Relaxed structures: Mg2CaI6

In Mg2CaI6, every Ca atom was replaced by Mn, Cu, Hg or Pb. Each began in the structure of Mg2CaI6, and the atoms and the lattice relaxed within its symmetry.

Mg2CaI6 (C2/m), relaxed in r2SCAN+rVV10 (our DFT code):
{"group": "C2/m", "cell": {"a": 18.452, "b": 4.247, "c": 8.595, "beta": 102.99}, "sites": [["Ca", "2a", 0, 0, 0], ["I", "4i", 0.005, 0.5, 0.2633], ["I", "4i", 0.169, 0, 0.5753], ["I", "4i", 0.1726, 0, 0.1016], ["Mg", "4i", 0.1686, 0.5, 0.3378]]}

Mg2CaI6 (C2/m), relaxed in optPBE-vdW (VASP):
{"group": "C2/m", "cell": {"a": 18.745, "b": 4.301, "c": 8.732, "beta": 103.35}, "sites": [["Ca", "2a", 0, 0, 0], ["I", "4i", 0.0056, 0.5, 0.2617], ["I", "4i", 0.1696, 0, 0.5739], ["I", "4i", 0.172, 0, 0.1027], ["Mg", "4i", 0.1687, 0.5, 0.3376]]}

Mg2MnI6 (C2/m), spin-polarized, relaxed in rVV10 (our DFT code):
{"group": "C2/m", "cell": {"a": 18.209, "b": 4.178, "c": 8.361, "beta": 103.28}, "sites": [["I", "4i", 0.0002, 0.5, 0.2458], ["I", "4i", 0.1652, 0, 0.0836], ["I", "4i", 0.1669, 0, 0.5818], ["Mg", "4i", 0.1665, 0.5, 0.3327], ["Mn", "2a", 0, 0, 0]]}

Mg2MnI6 (C2/m), spin-polarized, relaxed in LDA (CP2K):
{"group": "C2/m", "cell": {"a": 17.809, "b": 4.094, "c": 8.18, "beta": 103.09}, "sites": [["I", "4i", 0.001, 0.5, 0.7573], ["I", "4i", 0.1644, 0, 0.0805], ["I", "4i", 0.166, 0, 0.5844], ["Mg", "4i", 0.1666, 0.5, 0.3331], ["Mn", "2a", 0, 0, 0]]}

Mg2CuI6 (C2/m), relaxed in rVV10 (our DFT code):
{"group": "C2/m", "cell": {"a": 18.233, "b": 4.095, "c": 8.178, "beta": 102.66}, "sites": [["Cu", "2a", 0, 0, 0], ["I", "4i", 0.0013, 0.5, 0.2398], ["I", "4i", 0.165, 0, 0.0747], ["I", "4i", 0.166, 0, 0.5832], ["Mg", "4i", 0.1676, 0.5, 0.3272]]}

Mg2HgI6 (C2/m), relaxed in rVV10 (our DFT code):
{"group": "C2/m", "cell": {"a": 18.408, "b": 4.244, "c": 8.434, "beta": 102.38}, "sites": [["Hg", "2a", 0, 0, 0], ["I", "4i", 0.0029, 0.5, 0.2628], ["I", "4i", 0.1675, 0, 0.581], ["I", "4i", 0.1715, 0, 0.0917], ["Mg", "4i", 0.1678, 0.5, 0.3348]]}

Mg2PbI6 (C2/m), relaxed in rVV10 (our DFT code):
{"group": "C2/m", "cell": {"a": 18.364, "b": 4.304, "c": 8.784, "beta": 101.04}, "sites": [["I", "4i", 0.0052, 0.5, 0.2776], ["I", "4i", 0.1671, 0, 0.5761], ["I", "4i", 0.1792, 0, 0.1103], ["Mg", "4i", 0.1695, 0.5, 0.3415], ["Pb", "2a", 0, 0, 0]]}

Mg2PbI6 (C2/m), relaxed in optPBE-vdW (VASP):
{"group": "C2/m", "cell": {"a": 18.735, "b": 4.321, "c": 8.928, "beta": 102.27}, "sites": [["I", "4i", 0.0078, 0.5, 0.2742], ["I", "4i", 0.1692, 0, 0.5724], ["I", "4i", 0.177, 0, 0.1136], ["Mg", "4i", 0.1698, 0.5, 0.3416], ["Pb", "2a", 0, 0, 0]]}

Mg2PbI6 (C2/m), relaxed in LDA (VASP):
{"group": "C2/m", "cell": {"a": 17.999, "b": 4.18, "c": 8.57, "beta": 101.43}, "sites": [["I", "4i", 0.0057, 0.5, 0.2781], ["I", "4i", 0.1674, 0, 0.5767], ["I", "4i", 0.1785, 0, 0.11], ["Mg", "4i", 0.1694, 0.5, 0.3417], ["Pb", "2a", 0, 0, 0]]}

Mg2MnI6 (C2/m), held on the lattice of Mg2CaI6, spin-polarized, relaxed in r2SCAN+rVV10 (our DFT code):
{"group": "C2/m", "cell": {"a": 18.45, "b": 4.247, "c": 8.596, "beta": 102.99}, "sites": [["I", "4i", 0.0019, 0.5, 0.2372], ["I", "4i", 0.1636, 0, 0.0927], ["I", "4i", 0.1687, 0, 0.5729], ["Mg", "4i", 0.1665, 0.5, 0.3329], ["Mn", "2a", 0, 0, 0]]}

Mg2MnI6 (C2/m), held on the lattice of Mg2CaI6, spin-polarized, relaxed in rVV10 (our DFT code):
{"group": "C2/m", "cell": {"a": 18.409, "b": 4.282, "c": 8.568, "beta": 102.14}, "sites": [["I", "4i", 0.0005, 0.5, 0.2394], ["I", "4i", 0.1646, 0, 0.0893], ["I", "4i", 0.1673, 0, 0.576], ["Mg", "4i", 0.1664, 0.5, 0.3328], ["Mn", "2a", 0, 0, 0]]}

Mg2MnI6 (C2/m), held on the lattice of Mg2CaI6, spin-polarized, relaxed in LDA (CP2K):
{"group": "C2/m", "cell": {"a": 18.042, "b": 4.203, "c": 8.387, "beta": 102.0}, "sites": [["I", "4i", 0.0007, 0.5, 0.7644], ["I", "4i", 0.1632, 0, 0.085], ["I", "4i", 0.1668, 0, 0.5771], ["Mg", "4i", 0.1659, 0.5, 0.3308], ["Mn", "2a", 0, 0, 0]]}
